Relaxed structures: Fd-3m MgAl2O4(111) on P42/mnm SnO2(101)

2 cells of MgAl2O4(111) on 2 of SnO2(101), with [1-10] along [10-1]; the film is strained by +0.5% and −3.7% in the plane and +0.8% along its normal. The learned potential PET-MAD placed the film on the substrate, for up to three pairs of terminations. DFT then relaxed up to 6 Å on each side of the interface, with the rest of the substrate held and the rest of the film rigid, and the same atoms of each slab alone.

The interface (32 Al, 16 Mg, 120 O and 28 Sn atoms), relaxed in r2SCAN+rVV10:
196
Lattice="0 5.7317 0 -9.5039 0 0 0 0 51.2" pbc="T T F"
O -8.627 0.989 6.832
O -3.876 0.989 6.832
O -8.009 3.851 6.83
O -3.257 3.851 6.83
Sn -7.309 2.227 7.704
Sn -2.557 2.227 7.704
Sn -9.322 5.092 7.704
Sn -4.57 5.092 7.704
O -6.218 0.513 8.402
O -1.466 0.513 8.402
O -5.663 3.379 8.405
O -0.911 3.379 8.405
O -8.049 2.027 9.585
O -3.297 2.027 9.585
O -8.584 4.892 9.586
O -3.832 4.892 9.586
Sn -7.097 0.357 10.311
Sn -2.345 0.357 10.311
Sn -4.784 3.222 10.312
Sn -0.032 3.222 10.312
O -5.679 1.568 11.132
O -0.927 1.568 11.132
O -6.204 4.433 11.13
O -1.452 4.433 11.13
O -8.052 0.232 12.159
O -3.3 0.232 12.159
O -8.58 3.098 12.159
O -3.828 3.098 12.159
Sn -4.752 1.436 12.971
Sn 0 1.436 12.971
Sn -7.128 4.302 12.971
Sn -2.376 4.302 12.971
O -6.204 2.64 13.784
O -1.452 2.64 13.784
O -5.676 5.506 13.784
O -0.923 5.506 13.784
O -8.58 1.306 14.816
O -3.828 1.306 14.816
O -8.052 4.172 14.816
O -3.3 4.172 14.816
Sn -7.128 2.51 15.628
Sn -2.376 2.51 15.628
Sn -4.752 5.376 15.628
Sn 0 5.376 15.628
O -6.204 0.848 16.441
O -1.452 0.848 16.441
O -5.676 3.714 16.441
O -0.923 3.714 16.441
O -8.052 2.38 17.473
O -3.3 2.38 17.473
O -8.58 5.246 17.473
O -3.828 5.246 17.473
Sn -7.128 0.718 18.285
Sn -2.376 0.718 18.285
Sn -4.752 3.584 18.285
Sn 0 3.584 18.285
O -5.676 1.922 19.098
O -0.923 1.922 19.098
O -6.204 4.788 19.098
O -1.452 4.788 19.098
O -8.03 0.6 20.137
O -3.302 0.582 20.145
O -8.58 3.465 20.137
O -3.853 3.454 20.145
Sn -9.489 1.792 20.922
Sn -2.404 4.628 20.934
Sn -7.12 4.667 20.923
Sn -4.727 1.784 20.963
O -0.941 0.112 21.658
O -6.2 2.987 21.728
O -1.477 2.95 21.702
O -5.654 0.123 21.766
O -8.617 1.621 22.814
O -8.014 4.558 22.801
O -3.849 1.675 22.936
O -3.247 4.494 22.876
Sn -7.112 2.84 23.527
Sn -0.152 5.591 23.484
Sn -2.19 2.788 23.619
Sn -4.798 5.649 23.609
O -6.372 1.141 24.431
O -1.395 1.124 24.435
O -5.72 4.039 24.447
O -0.767 3.953 24.361
Al -6.913 0.966 26.11
Mg -0.884 1.034 26.365
Mg -5.431 3.834 26.415
O -8.497 0.955 26.811
O -6.3 2.282 27.074
O -6.27 5.413 27.078
O -3.868 0.996 27.206
O -1.536 2.564 27.176
O -8.56 3.848 27.207
O -3.756 3.869 27.182
O -1.498 5.229 27.226
Al -0.701 3.868 28.131
Al -3.057 5.291 28.15
Al -3.063 2.443 28.153
Al -7.834 2.488 28.195
Al -7.839 5.222 28.184
Al -5.373 0.988 28.252
O -7.084 0.987 29.076
O -2.291 3.864 29.193
O -2.428 1.005 29.309
O -4.587 2.252 29.341
O -9.299 2.581 29.314
O -7.129 3.855 29.301
O -9.291 5.13 29.322
O -4.579 5.467 29.345
Mg -0.656 0.989 29.972
Mg -5.355 3.86 29.999
Al -3.798 0.993 30.557
Al -8.571 3.857 30.552
Mg -6.999 0.991 31.065
Mg -2.243 3.857 31.098
O -5.221 0.993 31.794
O -3.069 2.261 31.775
O -7.82 2.588 31.776
O -0.469 3.858 31.794
O -7.821 5.127 31.775
O -3.068 5.453 31.776
O -0.6 0.992 31.914
O -5.352 3.858 31.914
Al -2.204 0.991 32.895
Al -9.333 2.425 32.893
Al -4.579 2.425 32.894
Al -6.956 3.857 32.895
Al -9.331 5.291 32.894
Al -4.581 5.291 32.893
O -3.808 0.991 33.873
O -8.56 3.857 33.873
O -8.692 0.992 33.993
O -1.34 2.263 34.012
O -6.09 2.587 34.013
O -3.94 3.857 33.993
O -6.092 5.128 34.012
O -1.338 5.453 34.013
Mg -6.923 0.992 34.678
Mg -2.171 3.857 34.678
Al -0.62 0.992 35.24
Al -5.372 3.858 35.24
Mg -3.822 0.992 35.801
Mg -8.574 3.858 35.801
O -2.053 0.993 36.486
O -9.405 2.261 36.467
O -4.652 2.588 36.468
O -6.805 3.858 36.486
O -4.653 5.127 36.467
O -9.404 5.453 36.468
O -6.936 0.992 36.606
O -2.184 3.858 36.606
Al -8.54 0.991 37.587
Al -6.165 2.425 37.585
Al -1.411 2.425 37.586
Al -3.788 3.857 37.587
Al -6.163 5.291 37.586
Al -1.413 5.291 37.585
O -0.64 0.991 38.565
O -5.392 3.857 38.565
O -5.524 0.992 38.685
O -7.676 2.263 38.704
O -2.922 2.587 38.705
O -0.772 3.857 38.685
O -2.924 5.128 38.704
O -7.674 5.453 38.705
Mg -3.749 0.992 39.397
Mg -8.502 3.857 39.457
Al -6.912 0.993 39.938
Al -2.181 3.858 39.939
Mg -0.647 0.991 40.494
Mg -5.303 3.86 40.519
O -6.207 2.274 41.117
O -1.372 2.61 41.11
O -1.371 5.103 41.11
O -6.207 5.445 41.12
O -8.379 0.993 41.213
O -3.538 3.857 41.156
O -3.706 0.991 41.278
O -8.432 3.86 41.474
Al -0.641 3.856 42.234
Al -7.606 2.351 42.284
Al -2.928 2.411 42.347
Al -2.929 5.302 42.346
Al -7.608 5.368 42.286
Al -5.229 0.991 42.4
O -2.151 0.99 43.173
O -6.893 0.993 43.254
O -4.448 2.317 43.295
O -2.105 3.857 43.251
O -4.45 5.396 43.295
O -9.15 2.549 43.563
O -6.921 3.855 43.57
O -9.146 5.171 43.572
Mg -0.583 0.993 44.002
Mg -5.065 3.856 43.991
Al -8.418 3.856 44.391

The strained slab of Fd-3m MgAl2O4(111) alone (32 Al, 16 Mg and 64 O atoms), relaxed in r2SCAN+rVV10:
112
Lattice="0 5.7317 0 -9.5039 0 0 0 0 32" pbc="T T F"
Al -7.061 0.989 6.931
Mg -0.929 0.989 7.248
Mg -5.324 3.855 7.233
O -8.575 0.988 7.634
O -6.319 2.335 7.577
O -6.318 5.376 7.579
O -1.506 2.537 7.936
O -1.506 5.172 7.935
O -3.86 0.989 7.974
O -8.57 3.855 7.965
O -3.77 3.855 8.055
Al -0.725 3.854 8.846
Al -3.017 2.441 8.904
Al -3.017 5.268 8.904
Al -5.284 0.988 9.031
Al -7.857 2.517 8.951
Al -7.859 5.194 8.951
O -7.017 0.989 9.698
O -7.067 3.855 9.997
O -2.235 3.855 9.972
O -2.418 0.989 10.069
O -4.579 2.241 10.117
O -9.244 2.57 10.108
O -9.244 5.14 10.107
O -4.579 5.468 10.118
Mg -0.656 0.989 10.737
Mg -5.308 3.854 10.764
Al -3.766 0.989 11.321
Al -8.556 3.855 11.322
Mg -6.963 0.989 11.806
Mg -2.212 3.855 11.869
O -3.038 2.259 12.536
O -7.788 2.585 12.537
O -7.79 5.125 12.536
O -3.036 5.451 12.537
O -5.19 0.99 12.555
O -0.438 3.856 12.555
O -0.569 0.99 12.675
O -5.321 3.856 12.675
Al -2.173 0.989 13.655
Al -9.301 2.423 13.654
Al -4.548 2.423 13.655
Al -6.925 3.854 13.655
Al -9.3 5.288 13.655
Al -4.55 5.289 13.654
O -3.777 0.989 14.634
O -8.528 3.855 14.634
O -8.66 0.989 14.754
O -1.308 2.26 14.773
O -6.058 2.585 14.774
O -3.908 3.855 14.754
O -6.06 5.126 14.773
O -1.306 5.451 14.774
Mg -6.891 0.989 15.439
Mg -2.139 3.855 15.439
Al -0.589 0.99 16.001
Al -5.341 3.856 16.001
Mg -3.791 0.99 16.562
Mg -8.542 3.855 16.562
O -2.022 0.99 17.247
O -9.374 2.259 17.228
O -4.62 2.585 17.229
O -6.774 3.856 17.247
O -4.622 5.125 17.228
O -9.372 5.451 17.229
O -6.905 0.99 17.367
O -2.153 3.856 17.367
Al -8.508 0.989 18.347
Al -6.133 2.423 18.346
Al -1.38 2.423 18.347
Al -3.757 3.854 18.347
Al -6.132 5.288 18.347
Al -1.381 5.289 18.346
O -0.609 0.989 19.326
O -5.361 3.855 19.326
O -5.492 0.989 19.446
O -0.74 3.855 19.446
O -7.644 2.26 19.465
O -2.89 2.585 19.466
O -2.892 5.126 19.465
O -7.642 5.451 19.466
Mg -3.717 0.989 20.158
Mg -8.471 3.855 20.218
Al -6.88 0.991 20.699
Al -2.149 3.856 20.7
Mg -0.615 0.989 21.255
Mg -5.271 3.857 21.279
O -6.176 2.272 21.878
O -1.34 2.608 21.871
O -3.506 3.855 21.917
O -1.339 5.101 21.87
O -6.175 5.443 21.881
O -8.347 0.991 21.974
O -3.674 0.989 22.039
O -8.4 3.858 22.235
Al -7.574 2.349 23.045
Al -0.609 3.854 22.995
Al -7.577 5.366 23.047
Al -2.897 2.408 23.108
Al -2.898 5.3 23.107
Al -5.197 0.989 23.161
O -2.119 0.988 23.934
O -6.861 0.99 24.015
O -2.073 3.855 24.012
O -4.416 2.315 24.055
O -4.418 5.394 24.056
O -9.119 2.546 24.324
O -6.889 3.853 24.33
O -9.114 5.169 24.333
Mg -0.551 0.991 24.763
Mg -5.034 3.853 24.752
Al -8.386 3.853 25.152
